Relaxed structures: P63/mmc AgAlO2(11-20) on P42/mnm SnO2(100)

1 cell of AgAlO2(11-20) on 4 of SnO2(100), with [1-100] along [010]; the film is strained by +4.9% and −4.4% in the plane and +0.6% along its normal. The learned potential PET-MAD placed the film on the substrate, for up to three pairs of terminations. DFT then relaxed up to 6 Å on each side of the interface, with the rest of the substrate held and the rest of the film rigid, and the same atoms of each slab alone.

The interface (26 Ag, 26 Al, 116 O and 32 Sn atoms), relaxed in r2SCAN+rVV10:
200
Lattice="0 4.7519 0 -12.8193 0 0 0 0 50.4" pbc="T T F"
O -9.615 1.725 6.524
O -6.411 1.725 6.524
O -3.206 1.725 6.524
O -0.001 1.725 6.524
Sn -11.218 2.321 7.559
Sn -8.013 2.321 7.559
Sn -4.808 2.321 7.559
Sn -1.603 2.321 7.559
O -9.614 3.425 8.418
O -6.41 3.425 8.418
O -3.205 3.425 8.418
O 0 3.425 8.418
O -11.218 0.973 9.076
O -8.013 0.973 9.076
O -4.809 0.973 9.076
O -1.604 0.973 9.076
Sn -9.616 0.005 9.96
Sn -6.411 0.005 9.96
Sn -3.206 0.005 9.96
Sn -0.001 0.005 9.96
O -11.218 3.822 10.868
O -8.013 3.822 10.868
O -4.809 3.822 10.868
O -1.604 3.822 10.868
O -9.614 1.451 11.42
O -6.41 1.451 11.42
O -3.205 1.451 11.42
O 0 1.451 11.42
Sn -11.217 2.376 12.332
Sn -8.012 2.376 12.332
Sn -4.807 2.376 12.332
Sn -1.602 2.376 12.332
O -9.614 3.3 13.256
O -6.41 3.3 13.256
O -3.205 3.3 13.256
O 0 3.3 13.256
O -11.217 0.923 13.785
O -8.012 0.923 13.785
O -4.807 0.923 13.785
O -1.602 0.923 13.785
Sn -9.614 0 14.708
Sn -6.41 0 14.708
Sn -3.205 0 14.708
Sn 0 0 14.708
O -11.217 3.828 15.632
O -8.012 3.828 15.632
O -4.807 3.828 15.632
O -1.602 3.828 15.632
O -9.614 1.452 16.161
O -6.41 1.452 16.161
O -3.205 1.452 16.161
O 0 1.452 16.161
Sn -11.217 2.376 17.084
Sn -8.012 2.376 17.084
Sn -4.807 2.376 17.084
Sn -1.602 2.376 17.084
O -9.614 3.3 18.008
O -6.41 3.3 18.008
O -3.205 3.3 18.008
O 0 3.3 18.008
O -11.217 0.923 18.537
O -8.012 0.923 18.537
O -4.807 0.923 18.537
O -1.602 0.923 18.537
Sn -9.614 0 19.46
Sn -6.41 0 19.46
Sn -3.205 0 19.46
Sn 0 0 19.46
O -8.005 3.799 20.341
O -4.807 3.803 20.298
O -1.61 3.799 20.341
O -11.217 3.791 20.359
O -9.605 1.404 20.971
O -6.41 1.411 20.976
O -3.205 1.411 20.976
O -0.009 1.404 20.971
Sn -8.004 2.406 21.847
Sn -4.808 2.436 21.782
Sn -1.611 2.405 21.846
Sn -11.217 2.351 21.87
O -9.605 3.379 22.64
O -0.01 3.378 22.64
O -6.367 3.461 22.614
O -3.248 3.46 22.613
O -8.052 1.035 23.425
O -1.564 1.036 23.425
O -4.808 1.186 23.417
O -11.217 1.008 23.491
Sn -6.405 0.079 24.164
Sn -3.211 0.077 24.161
Sn -9.598 4.607 24.261
Sn -0.017 4.608 24.261
O -7.839 3.546 24.758
O -1.776 3.547 24.759
O -11.218 3.548 24.895
O -4.807 4.085 25.186
O -6.968 1.569 26.309
O -2.644 1.575 26.314
Ag -4.806 1.831 26.341
O -9.14 0.039 26.385
O -0.475 0.043 26.384
Al -7.939 3.14 26.474
Al -1.674 3.145 26.476
Ag -11.217 0.221 26.744
Al -8.002 0.825 27.746
Al -1.611 0.83 27.747
O -8.986 2.405 27.771
O -0.625 2.409 27.772
O -7.021 4.008 27.776
O -2.591 4.013 27.779
Ag -4.806 4.152 27.75
Ag -11.216 2.556 27.873
O -8.996 0.051 29.24
O -0.616 0.055 29.24
O -7.011 1.636 29.232
O -2.6 1.64 29.233
Ag -4.806 1.712 29.216
Al -8.008 3.217 29.26
Al -1.604 3.221 29.261
Ag -11.215 0.108 29.383
Al -8.001 0.848 30.681
Al -1.611 0.853 30.681
O -9.013 2.434 30.688
O -0.598 2.44 30.688
Ag -11.215 2.454 30.726
O -7.007 4.012 30.689
Ag -4.806 4.049 30.666
O -2.604 4.016 30.69
Ag -11.215 0.052 32.138
O -9.009 0.064 32.139
O -0.602 0.073 32.139
O -7.011 1.645 32.139
Ag -4.805 1.643 32.137
O -2.6 1.647 32.138
Al -8.011 3.229 32.138
Al -1.601 3.234 32.138
Al -8.011 0.853 33.581
Al -1.601 0.858 33.581
Ag -11.215 2.428 33.581
O -9.009 2.44 33.582
O -0.602 2.449 33.582
O -7.011 4.021 33.582
Ag -4.805 4.019 33.58
O -2.6 4.023 33.582
Ag -11.215 0.052 35.024
O -9.009 0.064 35.025
O -0.602 0.073 35.025
O -7.011 1.645 35.025
Ag -4.805 1.643 35.023
O -2.6 1.647 35.025
Al -8.011 3.229 35.024
Al -1.601 3.234 35.024
Al -8.011 0.853 36.468
Al -1.601 0.858 36.467
Ag -11.215 2.428 36.467
O -9.009 2.44 36.468
O -0.602 2.449 36.468
O -7.011 4.021 36.468
Ag -4.805 4.019 36.466
O -2.6 4.023 36.468
Ag -11.215 0.052 37.91
O -9.009 0.064 37.911
O -0.602 0.073 37.911
O -7.011 1.645 37.911
Ag -4.805 1.643 37.909
O -2.6 1.647 37.911
Al -8.011 3.229 37.911
Al -1.601 3.234 37.91
O -9.012 2.436 39.347
O -0.598 2.442 39.347
O -7.008 4.024 39.347
O -2.602 4.028 39.348
Al -8.011 0.854 39.37
Al -1.6 0.858 39.37
Ag -11.214 2.414 39.373
Ag -4.804 4.037 39.372
Al -8.009 3.229 40.745
Al -1.601 3.233 40.745
Ag -11.213 0.017 40.838
O -9.001 0.046 40.813
O -0.608 0.05 40.813
O -7.016 1.66 40.812
Ag -4.803 1.686 40.838
O -2.591 1.663 40.815
O -9.033 2.379 42.225
O -0.573 2.381 42.224
O -6.983 4.082 42.224
O -2.624 4.083 42.225
Al -8.009 0.854 42.348
Al -1.598 0.856 42.349
Ag -11.211 2.362 42.301
Ag -4.802 4.093 42.301
Al -8.008 3.23 43.449
Al -1.596 3.231 43.447
O -6.996 1.813 43.726
O -2.61 1.817 43.724
O -9.021 4.646 43.725
O -0.583 4.645 43.727
Ag -4.802 1.781 43.794
Ag -11.21 4.676 43.794

The strained slab of P63/mmc AgAlO2(11-20) alone (26 Ag, 26 Al and 52 O atoms), relaxed in r2SCAN+rVV10:
104
Lattice="0 4.7519 0 -12.8193 0 0 0 0 30.72" pbc="T T F"
Ag -11.218 0.057 6.592
Ag -4.809 1.889 6.592
O -9.025 0.012 6.657
O -0.593 0.015 6.657
O -7.002 1.934 6.657
O -2.615 1.937 6.657
Al -8.014 3.349 6.936
Al -1.604 3.352 6.936
Al -8.014 0.973 8.044
Al -1.604 0.976 8.043
Ag -11.219 2.487 8.086
Ag -4.809 4.21 8.086
O -9.038 2.501 8.162
O -0.58 2.504 8.163
O -6.99 4.198 8.163
O -2.628 4.2 8.162
Ag -11.219 0.138 9.546
Ag -4.81 1.806 9.545
O -9.01 0.169 9.569
O -0.609 0.172 9.569
O -7.019 1.777 9.569
O -2.601 1.78 9.568
Al -8.015 3.349 9.638
Al -1.605 3.353 9.638
Al -8.015 0.973 11.017
Al -1.606 0.978 11.016
Ag -11.22 2.534 11.014
O -9.019 2.555 11.034
O -0.603 2.56 11.035
O -7.012 4.143 11.034
O -2.609 4.147 11.034
Ag -4.811 4.158 11.014
Ag -11.22 0.172 12.473
O -9.014 0.183 12.474
O -0.607 0.192 12.474
O -7.017 1.765 12.474
Ag -4.81 1.762 12.472
O -2.605 1.767 12.474
Al -8.016 3.349 12.473
Al -1.607 3.354 12.473
Al -8.016 0.973 13.917
Al -1.607 0.978 13.916
Ag -11.22 2.548 13.916
O -9.014 2.559 13.917
O -0.607 2.568 13.917
O -7.017 4.141 13.917
Ag -4.81 4.138 13.915
O -2.605 4.143 13.917
Ag -11.22 0.172 15.359
O -9.014 0.183 15.36
O -0.607 0.192 15.36
O -7.017 1.765 15.36
Ag -4.81 1.762 15.359
O -2.605 1.767 15.36
Al -8.016 3.349 15.36
Al -1.607 3.354 15.36
Al -8.016 0.973 16.803
Al -1.607 0.978 16.803
Ag -11.22 2.548 16.803
O -9.014 2.559 16.804
O -0.607 2.568 16.804
O -7.017 4.141 16.804
Ag -4.81 4.138 16.802
O -2.605 4.143 16.803
Ag -11.22 0.172 18.246
O -9.014 0.183 18.247
O -0.607 0.192 18.247
O -7.017 1.765 18.247
Ag -4.81 1.762 18.245
O -2.605 1.767 18.247
Al -8.016 3.349 18.246
Al -1.607 3.354 18.246
Al -8.016 0.973 19.706
Al -1.606 0.978 19.706
Ag -11.22 2.534 19.708
O -9.017 2.556 19.683
O -0.604 2.561 19.683
O -7.013 4.144 19.682
O -2.607 4.147 19.683
Ag -4.809 4.157 19.708
O -9.006 0.166 21.148
O -0.613 0.169 21.149
O -7.021 1.78 21.147
Al -8.015 3.348 21.08
Al -1.606 3.353 21.08
Ag -11.218 0.136 21.174
Ag -4.808 1.805 21.173
O -2.596 1.782 21.15
Ag -11.216 2.482 22.636
O -9.038 2.498 22.56
O -0.578 2.5 22.559
O -6.988 4.201 22.56
Ag -4.807 4.213 22.637
O -2.629 4.203 22.56
Al -8.014 0.973 22.684
Al -1.603 0.975 22.684
Al -8.013 3.35 23.784
Al -1.601 3.351 23.782
Ag -11.216 0.044 24.13
O -9.026 0.014 24.061
O -0.588 0.013 24.062
O -7.002 1.932 24.061
Ag -4.807 1.9 24.129
O -2.615 1.937 24.06
